Relaxed structures from a DFT study of Ti(OiPr)4 adsorbed on bare Ge(100), with buckled dimers (p(2×2))

They can include metastable forms and reference structures, such as a clean host or a free molecule. Learned potentials proposed many of the starting structures, and made any amorphous part.

A slab (C12Ge112H60O4Ti), relaxed in r2SCAN+rVV10 with the first 64 atoms held:
189
Lattice="15.9997 0 0 0 15.9997 0 0 0 34" pbc="T T F"
H 0.804 2.013 5
H 3.196 1.987 5
H 4.804 1.987 5
H 7.196 2.013 5
H 8.804 2.013 5
H 11.196 1.987 5
H 12.804 1.987 5
H 15.196 2.013 5
H 0.8 6.009 5.007
H 3.2 5.991 5.007
H 4.8 5.991 5.007
H 7.199 6.009 5.007
H 8.8 6.009 5.007
H 11.199 5.991 5.007
H 12.8 5.991 5.007
H 15.199 6.009 5.007
H 0.804 10.013 5
H 3.196 9.987 5
H 4.804 9.987 5
H 7.196 10.013 5
H 8.804 10.013 5
H 11.196 9.987 5
H 12.804 9.987 5
H 15.196 10.013 5
H 0.8 14.009 5.007
H 3.2 13.991 5.007
H 4.8 13.991 5.007
H 7.199 14.009 5.007
H 8.8 14.009 5.007
H 11.199 13.991 5.007
H 12.8 13.991 5.007
H 15.199 14.009 5.007
Ge 2 2 5.938
Ge 6 2 5.938
Ge 10 2 5.938
Ge 14 2 5.938
Ge 2 6 5.938
Ge 6 6 5.938
Ge 10 6 5.938
Ge 14 6 5.938
Ge 2 10 5.938
Ge 6 10 5.938
Ge 10 10 5.938
Ge 14 10 5.938
Ge 2 14 5.938
Ge 6 14 5.938
Ge 10 14 5.938
Ge 14 14 5.938
Ge 2 0 7.353
Ge 6 0 7.353
Ge 10 0 7.353
Ge 14 0 7.353
Ge 2 4 7.353
Ge 6 4 7.353
Ge 10 4 7.353
Ge 14 4 7.353
Ge 2 8 7.353
Ge 6 8 7.353
Ge 10 8 7.353
Ge 14 8 7.353
Ge 2 12 7.353
Ge 6 12 7.353
Ge 10 12 7.353
Ge 14 12 7.353
Ge 0 0.009 8.764
Ge 8 0.014 8.762
Ge 3.999 0.063 8.763
Ge 12.001 0.063 8.763
Ge 0 3.933 8.762
Ge 8 3.933 8.765
Ge 4.001 3.985 8.766
Ge 11.999 3.985 8.765
Ge 0 8.012 8.764
Ge 8 8.013 8.763
Ge 3.999 8.066 8.76
Ge 12.001 8.066 8.76
Ge 0 11.935 8.761
Ge 8 11.945 8.761
Ge 3.996 11.991 8.757
Ge 12.004 11.991 8.757
Ge 0 5.965 10.082
Ge 4 6.035 10.08
Ge 8 5.967 10.084
Ge 12 6.035 10.079
Ge 4.002 14.028 10.08
Ge 8 13.975 10.085
Ge 11.998 14.028 10.081
Ge 15.998 13.964 10.085
Ge 0 1.968 10.268
Ge 4.007 2.028 10.275
Ge 8 1.968 10.275
Ge 11.993 2.028 10.275
Ge -0.001 9.97 10.268
Ge 3.996 10.036 10.259
Ge 8 9.974 10.259
Ge 12.004 10.036 10.259
Ge 2.002 6.002 11.471
Ge 5.998 6.007 11.474
Ge 10.002 6.007 11.473
Ge 13.998 6.002 11.471
Ge 2 14 11.47
Ge 5.993 14.029 11.459
Ge 10.007 14.03 11.458
Ge 13.998 13.998 11.473
Ge 2.002 2 11.728
Ge 6.005 1.986 11.748
Ge 9.995 1.985 11.746
Ge 13.998 2 11.728
Ge 2 10.006 11.726
Ge 5.995 10.018 11.711
Ge 10.005 10.018 11.711
Ge 13.999 10.007 11.728
Ge 6.125 12.108 13.03
Ge 9.876 12.11 13.029
Ge 1.874 4.088 13.066
Ge 6.13 4.09 13.069
Ge 9.874 4.09 13.066
Ge 14.128 4.088 13.066
Ge 2.129 7.919 13.063
Ge 5.861 7.937 13.053
Ge 10.141 7.937 13.053
Ge 13.871 7.919 13.062
Ge 1.866 12.09 13.07
Ge 14.129 12.09 13.076
Ge 2.128 15.913 13.064
Ge 5.895 15.881 13.066
Ge 10.103 15.882 13.065
Ge 13.867 15.914 13.065
Ge 8.001 7.065 13.825
Ge 3.998 12.997 13.836
Ge 11.999 13 13.848
Ge 4.002 4.99 13.858
Ge 12.001 4.989 13.859
Ge 0 7.018 13.85
Ge 15.997 15.018 13.854
Ge 7.999 15.08 14.101
Ge 8 12.574 14.622
Ge 0.001 4.628 14.676
Ge 8.004 4.694 14.65
Ge 4.001 7.387 14.674
Ge 12 7.387 14.675
Ge 0 12.627 14.683
Ge 4.003 15.376 14.657
Ge 11.991 15.384 14.663
H 8.092 1.597 15.038
O 8.003 15.759 15.944
C 8.017 1.227 16.07
H 5.864 1.35 16.064
H 10.629 12.43 16.203
H 5.219 12.511 16.207
H 10.15 1.27 16.367
C 6.708 1.687 16.668
H 6.694 2.779 16.708
C 9.244 1.657 16.839
H 9.296 2.748 16.846
H 6.752 10.878 17.207
H 9.059 10.913 17.324
C 10.487 12.524 17.293
C 5.42 12.566 17.291
Ti 7.978 14.419 17.39
O 6.46 13.512 17.455
O 9.512 13.53 17.494
H 12.097 13.936 17.538
H 5.081 10.469 17.627
H 3.906 14.06 17.637
H 6.592 1.302 17.682
H 10.726 10.416 17.659
H 12.576 12.241 17.727
C 5.876 11.203 17.77
C 9.983 11.198 17.828
H 3.343 12.392 17.829
H 9.201 1.302 17.87
C 11.788 12.968 17.933
C 4.18 13.07 18.005
H 6.13 11.24 18.832
H 9.793 11.274 18.902
O 7.92 15.421 18.877
H 11.665 13.053 19.015
H 4.361 13.127 19.08
H 5.97 15.763 19.425
H 7.334 1.814 19.835
C 6.96 15.683 19.897
H 6.709 13.593 20.365
C 7.319 1 20.561
C 6.951 14.525 20.878
H 8.306 0.928 21.019
H 6.59 1.244 21.336
H 7.933 14.423 21.344
H 6.208 14.693 21.66

A slab (C12Ge112H60O4Ti), relaxed in r2SCAN+rVV10 with the first 64 atoms held:
189
Lattice="15.9997 0 0 0 15.9997 0 0 0 34" pbc="T T F"
H 0.804 2.013 5
H 3.196 1.987 5
H 4.804 1.987 5
H 7.196 2.013 5
H 8.804 2.013 5
H 11.196 1.987 5
H 12.804 1.987 5
H 15.196 2.013 5
H 0.8 6.009 5.007
H 3.2 5.991 5.007
H 4.8 5.991 5.007
H 7.199 6.009 5.007
H 8.8 6.009 5.007
H 11.199 5.991 5.007
H 12.8 5.991 5.007
H 15.199 6.009 5.007
H 0.804 10.013 5
H 3.196 9.987 5
H 4.804 9.987 5
H 7.196 10.013 5
H 8.804 10.013 5
H 11.196 9.987 5
H 12.804 9.987 5
H 15.196 10.013 5
H 0.8 14.009 5.007
H 3.2 13.991 5.007
H 4.8 13.991 5.007
H 7.199 14.009 5.007
H 8.8 14.009 5.007
H 11.199 13.991 5.007
H 12.8 13.991 5.007
H 15.199 14.009 5.007
Ge 2 2 5.938
Ge 6 2 5.938
Ge 10 2 5.938
Ge 14 2 5.938
Ge 2 6 5.938
Ge 6 6 5.938
Ge 10 6 5.938
Ge 14 6 5.938
Ge 2 10 5.938
Ge 6 10 5.938
Ge 10 10 5.938
Ge 14 10 5.938
Ge 2 14 5.938
Ge 6 14 5.938
Ge 10 14 5.938
Ge 14 14 5.938
Ge 2 0 7.353
Ge 6 0 7.353
Ge 10 0 7.353
Ge 14 0 7.353
Ge 2 4 7.353
Ge 6 4 7.353
Ge 10 4 7.353
Ge 14 4 7.353
Ge 2 8 7.353
Ge 6 8 7.353
Ge 10 8 7.353
Ge 14 8 7.353
Ge 2 12 7.353
Ge 6 12 7.353
Ge 10 12 7.353
Ge 14 12 7.353
Ge 0 0.011 8.763
Ge 8.002 0.016 8.761
Ge 3.999 0.071 8.766
Ge 12 0.067 8.761
Ge -0.001 3.936 8.762
Ge 8.002 3.936 8.761
Ge 4 3.988 8.767
Ge 12 3.992 8.764
Ge 4 8.048 8.766
Ge 8.003 8.01 8.757
Ge 15.997 8.01 8.757
Ge 12 8.067 8.76
Ge -0.001 11.936 8.761
Ge 8.001 11.938 8.759
Ge 4 11.989 8.763
Ge 12 11.989 8.764
Ge 0.002 5.972 10.078
Ge 4.001 6.023 10.104
Ge 7.999 5.971 10.077
Ge 11.999 6.039 10.086
Ge 0.005 13.965 10.084
Ge 4.002 14.036 10.082
Ge 8.005 13.971 10.078
Ge 12.003 14.035 10.083
Ge 0.002 1.965 10.267
Ge 4 2.035 10.281
Ge 7.996 1.968 10.268
Ge 11.999 2.032 10.267
Ge 3.999 10.023 10.256
Ge 8.007 9.968 10.255
Ge 11.999 10.03 10.269
Ge 15.992 9.966 10.258
Ge 1.984 5.955 11.469
Ge 6.018 5.954 11.47
Ge 9.996 6 11.469
Ge 14.002 6 11.468
Ge 2.004 13.995 11.479
Ge 6.006 14.003 11.464
Ge 10.002 14.001 11.471
Ge 14.004 13.998 11.472
Ge 1.991 2.005 11.739
Ge 6.008 2.012 11.743
Ge 9.998 2.002 11.726
Ge 14 1.998 11.725
Ge 1.994 10.002 11.709
Ge 6.005 10.006 11.705
Ge 9.998 9.997 11.729
Ge 13.999 9.996 11.73
Ge 2.052 7.904 13.016
Ge 5.935 7.907 13.009
Ge 6.132 12.088 13.044
Ge 1.865 4.091 13.068
Ge 6.124 4.097 13.081
Ge 9.866 4.088 13.064
Ge 14.124 4.086 13.058
Ge 10.13 7.912 13.07
Ge 13.859 7.91 13.071
Ge 1.863 12.073 13.068
Ge 9.868 12.085 13.064
Ge 14.126 12.084 13.066
Ge 2.129 15.911 13.071
Ge 5.87 15.913 13.066
Ge 10.128 15.915 13.065
Ge 13.872 15.912 13.066
Ge 11.996 4.984 13.842
Ge 3.998 12.964 13.841
Ge 8.021 6.989 13.876
Ge 15.963 6.982 13.879
Ge 11.996 12.985 13.852
Ge 0.001 15.011 13.859
Ge 7.999 15.013 13.852
Ge 3.989 4.805 14.088
Ge 3.995 7.268 14.376
Ge 8.006 4.604 14.692
Ge 15.985 4.594 14.677
Ge 11.994 7.371 14.681
Ge 7.992 12.618 14.67
Ge 15.996 12.615 14.681
Ge 4.002 15.348 14.676
Ge 11.999 15.374 14.677
H 5.044 10 15.373
H 5.234 2.348 15.51
H 2.644 2.38 15.555
H 2.569 9.83 15.893
O 3.965 4.753 15.974
C 5.249 10.307 16.402
H 5.276 11.399 16.439
C 5.227 2.742 16.532
C 2.701 2.763 16.579
H 6.117 3.356 16.678
H 6.235 9.935 16.681
H 1.827 3.386 16.77
C 3.975 3.55 16.792
C 2.783 10.216 16.894
H 2.719 11.306 16.862
Ti 4.184 6.626 17.006
H 7.974 7.397 17.127
H 0.78 7.716 17.11
H 5.267 1.888 17.212
H 2.679 1.902 17.252
C 4.17 9.774 17.331
O 4.232 8.366 17.396
O 5.782 6.021 17.59
H 2.019 9.847 17.579
H 0.084 6.183 17.66
H 3.993 3.923 17.82
O 2.721 6.153 17.966
C 0.537 7.12 17.993
C 7.597 7.497 18.148
H 6.961 8.382 18.203
H 4.363 10.142 18.348
H 7.466 5.386 18.506
C 6.804 6.262 18.538
H 15.807 7.67 18.592
C 1.795 6.833 18.796
H 8.45 7.636 18.815
H 2.25 7.784 19.11
H 1.088 5.022 19.717
C 6.199 6.382 19.928
C 1.518 5.979 20.021
H 5.534 7.248 19.969
H 5.623 5.488 20.172
H 2.443 5.785 20.566
H 0.818 6.479 20.691
H 6.98 6.508 20.68

A slab (C12Ge112H60O4Ti), relaxed in r2SCAN+rVV10 with the first 64 atoms held:
189
Lattice="15.9997 0 0 0 15.9997 0 0 0 34" pbc="T T F"
H 0.804 2.013 5
H 3.196 1.987 5
H 4.804 1.987 5
H 7.196 2.013 5
H 8.804 2.013 5
H 11.196 1.987 5
H 12.804 1.987 5
H 15.196 2.013 5
H 0.8 6.009 5.007
H 3.2 5.991 5.007
H 4.8 5.991 5.007
H 7.199 6.009 5.007
H 8.8 6.009 5.007
H 11.199 5.991 5.007
H 12.8 5.991 5.007
H 15.199 6.009 5.007
H 0.804 10.013 5
H 3.196 9.987 5
H 4.804 9.987 5
H 7.196 10.013 5
H 8.804 10.013 5
H 11.196 9.987 5
H 12.804 9.987 5
H 15.196 10.013 5
H 0.8 14.009 5.007
H 3.2 13.991 5.007
H 4.8 13.991 5.007
H 7.199 14.009 5.007
H 8.8 14.009 5.007
H 11.199 13.991 5.007
H 12.8 13.991 5.007
H 15.199 14.009 5.007
Ge 2 2 5.938
Ge 6 2 5.938
Ge 10 2 5.938
Ge 14 2 5.938
Ge 2 6 5.938
Ge 6 6 5.938
Ge 10 6 5.938
Ge 14 6 5.938
Ge 2 10 5.938
Ge 6 10 5.938
Ge 10 10 5.938
Ge 14 10 5.938
Ge 2 14 5.938
Ge 6 14 5.938
Ge 10 14 5.938
Ge 14 14 5.938
Ge 2 0 7.353
Ge 6 0 7.353
Ge 10 0 7.353
Ge 14 0 7.353
Ge 2 4 7.353
Ge 6 4 7.353
Ge 10 4 7.353
Ge 14 4 7.353
Ge 2 8 7.353
Ge 6 8 7.353
Ge 10 8 7.353
Ge 14 8 7.353
Ge 2 12 7.353
Ge 6 12 7.353
Ge 10 12 7.353
Ge 14 12 7.353
Ge 8.009 0.021 8.747
Ge 3.988 11.97 8.747
Ge 0.001 0.004 8.766
Ge 3.995 0.048 8.76
Ge 11.997 0.058 8.774
Ge 0 3.933 8.763
Ge 8.009 3.944 8.753
Ge 3.997 3.987 8.758
Ge 11.995 3.976 8.776
Ge 0.003 8.021 8.771
Ge 8.002 8.01 8.76
Ge 3.995 8.059 8.761
Ge 12 8.068 8.764
Ge 0.002 11.941 8.77
Ge 8.009 11.932 8.751
Ge 11.996 12.005 8.776
Ge 8.034 13.975 10.041
Ge 4 6.029 10.083
Ge 8 5.967 10.083
Ge 11.998 6.033 10.083
Ge 15.998 5.967 10.082
Ge 0.007 13.969 10.107
Ge 3.977 14.001 10.06
Ge 11.979 14.042 10.129
Ge 4 2.027 10.248
Ge 8.031 1.981 10.244
Ge 11.983 2.013 10.298
Ge 15.994 1.962 10.268
Ge 0.009 9.981 10.288
Ge 3.986 10.024 10.262
Ge 8 9.965 10.255
Ge 12 10.039 10.269
Ge 6.015 13.955 11.334
Ge 1.999 5.998 11.471
Ge 5.999 5.995 11.476
Ge 9.999 6.001 11.476
Ge 13.999 5.999 11.473
Ge 2.007 13.965 11.499
Ge 9.968 14.044 11.522
Ge 14.003 13.996 11.492
Ge 2.003 2.001 11.717
Ge 6.027 2.017 11.659
Ge 13.998 1.99 11.742
Ge 5.991 9.997 11.695
Ge 9.996 10.012 11.723
Ge 13.999 10.008 11.738
Ge 9.981 1.962 11.785
Ge 2.008 10.025 11.768
Ge 5.945 15.868 12.812
Ge 6.142 12.112 12.938
Ge 1.866 4.08 13.063
Ge 6.134 4.067 13.06
Ge 9.866 4.084 13.071
Ge 14.124 4.084 13.069
Ge 2.128 7.911 13.068
Ge 5.864 7.922 13.056
Ge 10.13 7.924 13.062
Ge 13.87 7.915 13.068
Ge 1.905 12.119 13.14
Ge 9.844 12.095 13.06
Ge 14.12 12.089 13.092
Ge 2.094 15.911 13.052
Ge 13.86 15.906 13.093
Ge 10.024 15.875 13.188
Ge 4.002 4.962 13.844
Ge 7.996 7.036 13.846
Ge 11.994 4.986 13.858
Ge 15.997 7.012 13.856
Ge 11.975 12.988 13.863
Ge 15.984 14.995 13.908
Ge 4.099 12.947 14.016
Ge 7.83 14.997 14.133
Ge 4.128 15.43 14.38
Ge 7.933 12.503 14.636
Ge 7.996 4.649 14.668
Ge 15.997 4.62 14.678
Ge 4.001 7.35 14.666
Ge 11.997 7.378 14.676
Ge 15.991 12.606 14.714
Ge 11.986 15.359 14.695
H 7.238 1.47 15.126
H 5.724 10.409 15.531
H 3.367 11.058 15.945
O 4.484 12.765 15.937
O 7.013 15.575 15.899
H 9.407 0.656 16.135
C 7.265 1.001 16.122
H 5.211 1.534 16.51
C 5.358 10.556 16.549
C 4.164 11.482 16.571
Ti 5.529 14.358 16.611
C 8.644 1.17 16.724
H 2.085 14.58 16.65
H 8.899 2.232 16.753
H 5.065 9.58 16.943
H 3.273 0.741 17.029
C 6.193 1.636 16.973
H 6.416 2.701 17.073
H 6.17 10.954 17.155
H 9.085 14.197 17.316
H 7.983 12.009 17.601
C 2.013 15.113 17.601
H 1.115 15.735 17.579
H 8.667 0.776 17.741
O 6.578 13.469 17.736
O 4.421 15.195 17.704
C 3.234 15.983 17.822
H 2.718 12.344 17.912
H 6.169 1.189 17.969
C 3.618 11.732 17.958
C 7.723 12.832 18.281
C 8.878 13.813 18.315
H 3.363 10.778 18.424
H 1.906 14.384 18.407
H 4.359 12.236 18.581
H 9.776 13.318 18.689
H 8.642 14.653 18.973
C 3.238 0.653 19.182
H 2.353 1.283 19.289
H 4.122 1.278 19.307
H 6.545 11.576 19.591
C 7.372 12.285 19.652
H 3.227 15.9 19.973
H 8.234 11.772 20.082
H 7.083 13.099 20.32

A slab (C12Ge112H60O4Ti), relaxed in r2SCAN+rVV10 with the first 64 atoms held:
189
Lattice="15.9997 0 0 0 15.9997 0 0 0 34" pbc="T T F"
H 0.804 2.013 5
H 3.196 1.987 5
H 4.804 1.987 5
H 7.196 2.013 5
H 8.804 2.013 5
H 11.196 1.987 5
H 12.804 1.987 5
H 15.196 2.013 5
H 0.8 6.009 5.007
H 3.2 5.991 5.007
H 4.8 5.991 5.007
H 7.199 6.009 5.007
H 8.8 6.009 5.007
H 11.199 5.991 5.007
H 12.8 5.991 5.007
H 15.199 6.009 5.007
H 0.804 10.013 5
H 3.196 9.987 5
H 4.804 9.987 5
H 7.196 10.013 5
H 8.804 10.013 5
H 11.196 9.987 5
H 12.804 9.987 5
H 15.196 10.013 5
H 0.8 14.009 5.007
H 3.2 13.991 5.007
H 4.8 13.991 5.007
H 7.199 14.009 5.007
H 8.8 14.009 5.007
H 11.199 13.991 5.007
H 12.8 13.991 5.007
H 15.199 14.009 5.007
Ge 2 2 5.938
Ge 6 2 5.938
Ge 10 2 5.938
Ge 14 2 5.938
Ge 2 6 5.938
Ge 6 6 5.938
Ge 10 6 5.938
Ge 14 6 5.938
Ge 2 10 5.938
Ge 6 10 5.938
Ge 10 10 5.938
Ge 14 10 5.938
Ge 2 14 5.938
Ge 6 14 5.938
Ge 10 14 5.938
Ge 14 14 5.938
Ge 2 0 7.353
Ge 6 0 7.353
Ge 10 0 7.353
Ge 14 0 7.353
Ge 2 4 7.353
Ge 6 4 7.353
Ge 10 4 7.353
Ge 14 4 7.353
Ge 2 8 7.353
Ge 6 8 7.353
Ge 10 8 7.353
Ge 14 8 7.353
Ge 2 12 7.353
Ge 6 12 7.353
Ge 10 12 7.353
Ge 14 12 7.353
Ge 0.004 0.009 8.757
Ge 7.996 0.011 8.757
Ge 4 0.065 8.761
Ge 12 0.056 8.763
Ge 0.002 3.936 8.758
Ge 7.999 3.935 8.76
Ge 4 3.989 8.764
Ge 11.999 3.989 8.763
Ge -0.001 8.017 8.766
Ge 8.001 8.017 8.766
Ge 4 8.069 8.762
Ge 12 8.069 8.766
Ge 0.001 11.936 8.762
Ge 8 11.938 8.764
Ge 4 11.992 8.764
Ge 12 11.988 8.764
Ge 0.001 5.967 10.079
Ge 4.001 6.036 10.082
Ge 8.001 5.967 10.08
Ge 12 6.035 10.083
Ge 0.002 13.97 10.078
Ge 4.001 14.036 10.087
Ge 8.002 13.973 10.079
Ge 12.001 14.026 10.091
Ge 0.007 1.967 10.255
Ge 4.001 2.031 10.268
Ge 7.996 1.966 10.258
Ge 12 2.028 10.258
Ge 3.999 10.034 10.27
Ge 8.007 9.973 10.277
Ge 12 10.034 10.277
Ge 15.992 9.973 10.276
Ge 1.999 6 11.471
Ge 6.002 6 11.471
Ge 9.998 5.995 11.474
Ge 14.003 5.994 11.472
Ge 2 14.002 11.472
Ge 6.003 14.003 11.472
Ge 9.989 13.97 11.463
Ge 14.013 13.967 11.459
Ge 2 1.994 11.726
Ge 6.001 1.994 11.727
Ge 9.994 1.984 11.711
Ge 14.009 1.985 11.704
Ge 1.997 10.005 11.731
Ge 6.001 10.004 11.73
Ge 10.004 10.017 11.75
Ge 13.995 10.018 11.749
Ge 14.142 4.063 13.05
Ge 10.119 15.894 13.032
Ge 13.873 15.897 13.019
Ge 1.872 4.082 13.062
Ge 6.129 4.082 13.062
Ge 9.859 4.064 13.053
Ge 2.129 7.914 13.066
Ge 5.873 7.914 13.066
Ge 10.128 7.911 13.07
Ge 13.874 7.91 13.066
Ge 1.863 12.09 13.071
Ge 6.129 12.09 13.068
Ge 9.891 12.119 13.071
Ge 14.104 12.12 13.071
Ge 2.126 15.911 13.071
Ge 5.871 15.911 13.074
Ge 12.001 4.932 13.82
Ge 4.001 4.983 13.85
Ge 15.991 15.014 13.843
Ge 0.001 7.011 13.857
Ge 8 7.011 13.858
Ge 3.996 12.986 13.852
Ge 8.001 15.01 13.854
Ge 11.997 12.924 14.098
Ge 12.003 7.301 14.647
Ge 11.999 15.44 14.618
Ge 0 4.614 14.672
Ge 8 4.614 14.675
Ge 4.001 7.373 14.675
Ge 8.002 12.624 14.669
Ge 15.99 12.634 14.67
Ge 3.997 15.376 14.678
H 12.018 10.382 15.019
O 11.991 12.215 15.938
C 12.005 10.748 16.055
H 9.857 10.641 16.19
H 14.155 10.692 16.222
H 9.275 0.6 16.295
H 14.29 15.827 16.274
H 10.716 9.192 16.744
C 10.736 10.284 16.731
H 13.321 9.226 16.774
C 13.276 10.317 16.75
H 8.406 14.463 17.246
O 10.426 14.478 17.299
C 9.13 0.483 17.371
Ti 11.923 13.532 17.393
C 14.213 15.648 17.358
H 0.034 14.5 17.464
O 13.423 14.479 17.518
H 8.158 0.902 17.639
H 12.527 0.97 17.552
H 0.249 0.241 17.72
H 14.095 1.743 17.846
H 10.691 10.648 17.758
H 13.296 10.687 17.777
C 9.201 15.018 17.762
H 9.909 1.052 17.883
C 15.597 15.388 17.922
C 13.514 0.831 17.998
O 11.815 12.584 18.894
H 15.549 15.238 19.003
H 13.4 0.666 19.072
C 9.081 14.796 19.258
H 9.159 13.734 19.494
H 8.12 15.165 19.622
H 14.274 12.009 19.835
H 9.878 15.331 19.781
H 12.421 10.229 20.02
H 13.875 13.703 20.146
C 12.188 12.362 20.247
H 10.778 10.737 20.446
C 13.658 12.677 20.443
C 11.837 10.932 20.617
H 11.583 13.048 20.856
H 13.936 12.548 21.49
H 12.056 10.752 21.671

The free adsorbate (C12H28O4Ti), relaxed in r2SCAN+rVV10:
45
C12H28O4Ti
Ti 0.331 0.131 -0.765
C 2.539 -1.986 1.099
C 2.564 -2.008 -0.42
C 2.406 -3.412 -0.978
O 1.54 -1.189 -0.941
H 2.619 -0.964 1.469
H 1.6 -2.411 1.462
H 3.364 -2.573 1.507
H 3.52 -1.593 -0.768
H 1.469 -3.851 -0.63
H 2.394 -3.39 -2.068
H 3.229 -4.05 -0.651
C -1.236 2.91 -1.865
C 0.188 2.679 -2.35
C 1.172 3.648 -1.715
O 0.597 1.352 -2.083
H -1.914 2.176 -2.303
H -1.281 2.814 -0.776
H -1.58 3.91 -2.134
H 0.215 2.803 -3.441
H 2.181 3.459 -2.081
H 0.904 4.681 -1.945
H 1.17 3.519 -0.63
C -0.044 2.604 2.482
C -0.363 1.216 1.955
C -0.162 0.139 3.007
O 0.471 0.946 0.841
H -0.686 2.851 3.329
H 0.997 2.649 2.807
H -0.195 3.353 1.704
H -1.408 1.188 1.613
H 0.875 0.137 3.35
H -0.39 -0.845 2.593
H -0.813 0.312 3.867
C -3.295 -1.334 0.278
C -2.3 -1.535 -0.853
C -1.601 -2.881 -0.774
O -1.356 -0.488 -0.817
H -4.076 -2.096 0.245
H -3.763 -0.352 0.204
H -2.783 -1.403 1.241
H -2.831 -1.462 -1.812
H -2.324 -3.696 -0.849
H -0.872 -2.983 -1.579
H -1.073 -2.972 0.179
